Relaxed structures from a DFT study of CHCCHCO adsorbed on Ru(10-11)

They can include metastable forms and reference structures, such as a clean host or a free molecule. Learned potentials proposed many of the starting structures, and made any amorphous part.

A slab (C4H2ORu56), relaxed in rev-vdW-DF2 with the first 28 atoms held:
63
Lattice="9.7555 0 0 -4.8777 9.4871 0 0 0 22.5" pbc="T T F"
Ru 3.493 0 6
Ru 8.371 1.355 6
Ru 3.493 2.711 6
Ru -1.385 4.066 6
Ru 3.493 5.421 6
Ru -1.385 6.777 6
Ru 3.493 8.132 6
Ru 0.866 0 6.343
Ru 5.743 1.355 6.343
Ru 0.866 2.711 6.343
Ru 5.744 4.066 6.343
Ru 0.866 5.421 6.343
Ru 5.744 6.777 6.343
Ru 0.866 8.132 6.343
Ru 7.241 0 8.058
Ru 2.363 1.355 8.058
Ru 7.241 2.711 8.058
Ru 2.363 4.066 8.058
Ru -2.515 5.421 8.058
Ru 2.363 6.777 8.058
Ru -2.515 8.132 8.058
Ru 4.614 0 8.401
Ru -0.264 1.355 8.401
Ru 4.614 2.711 8.401
Ru -0.264 4.066 8.401
Ru 4.614 5.421 8.401
Ru -0.264 6.777 8.401
Ru 4.614 8.132 8.401
Ru 6.097 6.783 10.146
Ru 1.238 8.137 10.12
Ru 1.239 0.008 10.157
Ru 6.115 1.351 10.174
Ru 1.241 2.719 10.15
Ru 6.115 4.078 10.163
Ru 1.225 5.423 10.15
Ru 3.48 9.463 10.438
Ru 3.484 1.367 10.485
Ru 8.352 2.728 10.46
Ru 3.498 4.05 10.505
Ru -1.402 5.442 10.472
Ru 3.473 6.776 10.487
Ru -1.4 8.151 10.487
Ru 0.123 1.347 12.106
Ru 0.168 4.084 12.122
Ru 5.012 5.449 12.137
Ru 0.138 6.781 12.138
Ru 4.992 8.143 12.129
Ru 4.964 0.022 12.229
Ru 5.016 2.76 12.233
Ru 2.346 5.442 12.423
Ru -2.538 6.793 12.415
Ru 2.324 8.168 12.411
Ru 7.322 1.319 12.522
Ru 2.318 2.781 12.494
Ru 7.303 4.181 12.513
Ru -2.569 9.397 12.487
C 4.248 1.276 13.694
O 2.901 1.301 13.924
C 6.379 2.317 14.009
C 7.632 2.887 14.05
C 5.04 2.22 14.427
H -1.385 2.884 14.854
H 4.594 2.864 15.194

A slab (C4H2ORu56), relaxed in rev-vdW-DF2 with the first 28 atoms held:
63
Lattice="9.7555 0 0 -4.8777 9.4871 0 0 0 22.5" pbc="T T F"
Ru 3.493 0 6
Ru 8.371 1.355 6
Ru 3.493 2.711 6
Ru -1.385 4.066 6
Ru 3.493 5.421 6
Ru -1.385 6.777 6
Ru 3.493 8.132 6
Ru 0.866 0 6.343
Ru 5.743 1.355 6.343
Ru 0.866 2.711 6.343
Ru 5.744 4.066 6.343
Ru 0.866 5.421 6.343
Ru 5.744 6.777 6.343
Ru 0.866 8.132 6.343
Ru 7.241 0 8.058
Ru 2.363 1.355 8.058
Ru 7.241 2.711 8.058
Ru 2.363 4.066 8.058
Ru -2.515 5.421 8.058
Ru 2.363 6.777 8.058
Ru -2.515 8.132 8.058
Ru 4.614 0 8.401
Ru -0.264 1.355 8.401
Ru 4.614 2.711 8.401
Ru -0.264 4.066 8.401
Ru 4.614 5.421 8.401
Ru -0.264 6.777 8.401
Ru 4.614 8.132 8.401
Ru 1.223 0.012 10.149
Ru 1.232 2.728 10.139
Ru 1.239 5.414 10.136
Ru 6.113 6.786 10.12
Ru 1.222 8.137 10.147
Ru 6.124 1.346 10.161
Ru 6.118 4.082 10.188
Ru -1.393 5.466 10.417
Ru 3.502 1.381 10.5
Ru 8.335 2.701 10.477
Ru 3.493 4.064 10.501
Ru 3.482 6.763 10.49
Ru -1.405 8.149 10.486
Ru 3.476 9.48 10.482
Ru 0.173 1.367 12.126
Ru 0.098 4.092 12.108
Ru 0.097 6.768 12.125
Ru 5.014 8.149 12.144
Ru 0.139 9.467 12.136
Ru 5.026 2.676 12.214
Ru 4.995 5.392 12.249
Ru -2.56 6.754 12.412
Ru 2.334 8.117 12.416
Ru -2.532 9.478 12.425
Ru 7.335 1.278 12.516
Ru 2.321 2.675 12.49
Ru 7.309 4.085 12.509
Ru 2.303 5.536 12.49
C 4.328 4.065 13.735
C 2.911 4.165 13.868
C 6.521 2.96 14.022
C 5.154 3.123 14.421
O 7.231 1.956 14.463
H 2.406 4.129 14.848
H 4.734 2.439 15.172

A slab (C4H2ORu56), relaxed in rev-vdW-DF2 with the first 28 atoms held:
63
Lattice="9.7555 0 0 -4.8777 9.4871 0 0 0 22.5" pbc="T T F"
Ru 3.493 0 6
Ru 8.371 1.355 6
Ru 3.493 2.711 6
Ru -1.385 4.066 6
Ru 3.493 5.421 6
Ru -1.385 6.777 6
Ru 3.493 8.132 6
Ru 0.866 0 6.343
Ru 5.743 1.355 6.343
Ru 0.866 2.711 6.343
Ru 5.744 4.066 6.343
Ru 0.866 5.421 6.343
Ru 5.744 6.777 6.343
Ru 0.866 8.132 6.343
Ru 7.241 0 8.058
Ru 2.363 1.355 8.058
Ru 7.241 2.711 8.058
Ru 2.363 4.066 8.058
Ru -2.515 5.421 8.058
Ru 2.363 6.777 8.058
Ru -2.515 8.132 8.058
Ru 4.614 0 8.401
Ru -0.264 1.355 8.401
Ru 4.614 2.711 8.401
Ru -0.264 4.066 8.401
Ru 4.614 5.421 8.401
Ru -0.264 6.777 8.401
Ru 4.614 8.132 8.401
Ru 1.239 0.002 10.12
Ru 6.087 6.785 10.144
Ru 6.11 1.361 10.158
Ru 1.245 2.717 10.175
Ru 6.11 4.073 10.153
Ru 1.214 5.42 10.152
Ru 1.204 8.139 10.154
Ru 8.36 0.005 10.477
Ru 3.483 1.361 10.479
Ru -1.379 2.716 10.475
Ru 3.481 4.066 10.487
Ru -1.401 5.428 10.478
Ru 3.458 6.785 10.485
Ru -1.405 8.131 10.488
Ru 0.14 1.365 12.15
Ru 4.974 5.464 12.144
Ru 0.123 6.785 12.148
Ru 4.995 8.145 12.136
Ru 0.097 9.466 12.14
Ru 5.033 2.716 12.18
Ru 0.118 4.07 12.18
Ru 2.347 5.462 12.422
Ru -2.55 6.809 12.415
Ru 2.34 8.133 12.421
Ru -2.53 9.454 12.418
Ru 7.24 1.272 12.502
Ru 2.441 2.71 12.516
Ru 7.197 4.185 12.477
C 0.345 2.543 13.843
C 7.681 2.716 13.838
C 6.277 2.737 13.924
O 1.546 2.662 14.358
C -0.827 3.163 14.377
H 5.7 2.754 14.858
H -0.769 3.81 15.262

A slab (C4H2ORu56), relaxed in rev-vdW-DF2 with the first 28 atoms held:
63
Lattice="9.7555 0 0 -4.8777 9.4871 0 0 0 22.5" pbc="T T F"
Ru 3.493 0 6
Ru 8.371 1.355 6
Ru 3.493 2.711 6
Ru -1.385 4.066 6
Ru 3.493 5.421 6
Ru -1.385 6.777 6
Ru 3.493 8.132 6
Ru 0.866 0 6.343
Ru 5.743 1.355 6.343
Ru 0.866 2.711 6.343
Ru 5.744 4.066 6.343
Ru 0.866 5.421 6.343
Ru 5.744 6.777 6.343
Ru 0.866 8.132 6.343
Ru 7.241 0 8.058
Ru 2.363 1.355 8.058
Ru 7.241 2.711 8.058
Ru 2.363 4.066 8.058
Ru -2.515 5.421 8.058
Ru 2.363 6.777 8.058
Ru -2.515 8.132 8.058
Ru 4.614 0 8.401
Ru -0.264 1.355 8.401
Ru 4.614 2.711 8.401
Ru -0.264 4.066 8.401
Ru 4.614 5.421 8.401
Ru -0.264 6.777 8.401
Ru 4.614 8.132 8.401
Ru 1.213 0.004 10.146
Ru 1.225 2.718 10.141
Ru 1.214 5.427 10.144
Ru 1.209 8.136 10.149
Ru 6.102 1.353 10.151
Ru 6.104 4.077 10.155
Ru 6.105 6.794 10.178
Ru 3.467 1.333 10.479
Ru 8.35 2.713 10.474
Ru 3.502 4.067 10.483
Ru -1.418 5.444 10.5
Ru 3.48 6.783 10.483
Ru -1.398 8.144 10.511
Ru 3.473 9.482 10.484
Ru 0.119 1.369 12.138
Ru 0.121 4.073 12.139
Ru 0.13 6.783 12.148
Ru 4.966 2.727 12.164
Ru 5.015 5.427 12.166
Ru 4.983 8.18 12.154
Ru 0.124 9.474 12.193
Ru 2.325 0.049 12.418
Ru 2.315 2.73 12.41
Ru 2.327 5.416 12.409
Ru 2.351 8.091 12.412
Ru 7.27 1.32 12.461
Ru 7.3 4.053 12.486
Ru -2.487 6.84 12.51
C 5.793 1.51 13.911
C 5.977 2.892 13.903
C 6.051 5.329 13.95
O -3.256 6.471 14.406
C 6.413 4.072 14.562
H 5.436 0.937 14.776
H 7.036 4.056 15.464

A slab (C4H2ORu56), relaxed in rev-vdW-DF2 with the first 28 atoms held:
63
Lattice="9.7555 0 0 -4.8777 9.4871 0 0 0 22.5" pbc="T T F"
Ru 3.493 0 6
Ru 8.371 1.355 6
Ru 3.493 2.711 6
Ru -1.385 4.066 6
Ru 3.493 5.421 6
Ru -1.385 6.777 6
Ru 3.493 8.132 6
Ru 0.866 0 6.343
Ru 5.743 1.355 6.343
Ru 0.866 2.711 6.343
Ru 5.744 4.066 6.343
Ru 0.866 5.421 6.343
Ru 5.744 6.777 6.343
Ru 0.866 8.132 6.343
Ru 7.241 0 8.058
Ru 2.363 1.355 8.058
Ru 7.241 2.711 8.058
Ru 2.363 4.066 8.058
Ru -2.515 5.421 8.058
Ru 2.363 6.777 8.058
Ru -2.515 8.132 8.058
Ru 4.614 0 8.401
Ru -0.264 1.355 8.401
Ru 4.614 2.711 8.401
Ru -0.264 4.066 8.401
Ru 4.614 5.421 8.401
Ru -0.264 6.777 8.401
Ru 4.614 8.132 8.401
Ru 1.231 2.729 10.14
Ru 1.238 5.415 10.143
Ru 6.114 6.789 10.12
Ru 1.219 0.01 10.15
Ru 6.115 1.356 10.153
Ru 6.126 4.082 10.197
Ru 1.219 8.136 10.152
Ru -1.395 5.465 10.428
Ru 3.494 1.382 10.499
Ru 8.346 2.699 10.459
Ru 3.495 4.065 10.505
Ru 3.479 6.765 10.489
Ru -1.406 8.15 10.488
Ru 3.471 9.485 10.486
Ru 0.152 1.37 12.127
Ru 0.109 4.082 12.104
Ru 0.104 6.77 12.13
Ru 5.003 8.144 12.147
Ru 0.127 9.479 12.143
Ru 5.034 2.681 12.217
Ru 4.994 5.39 12.238
Ru 7.273 1.3 12.437
Ru -2.564 6.776 12.414
Ru 2.336 8.132 12.422
Ru -2.539 9.479 12.428
Ru 2.318 2.657 12.49
Ru 7.316 4.068 12.517
Ru 2.307 5.526 12.497
C 4.322 4.056 13.712
C 2.908 4.127 13.864
C 6.64 3.453 14.333
C 5.215 3.19 14.417
H 2.412 4.09 14.848
H 4.844 2.51 15.196
O 7.524 3.268 15.155
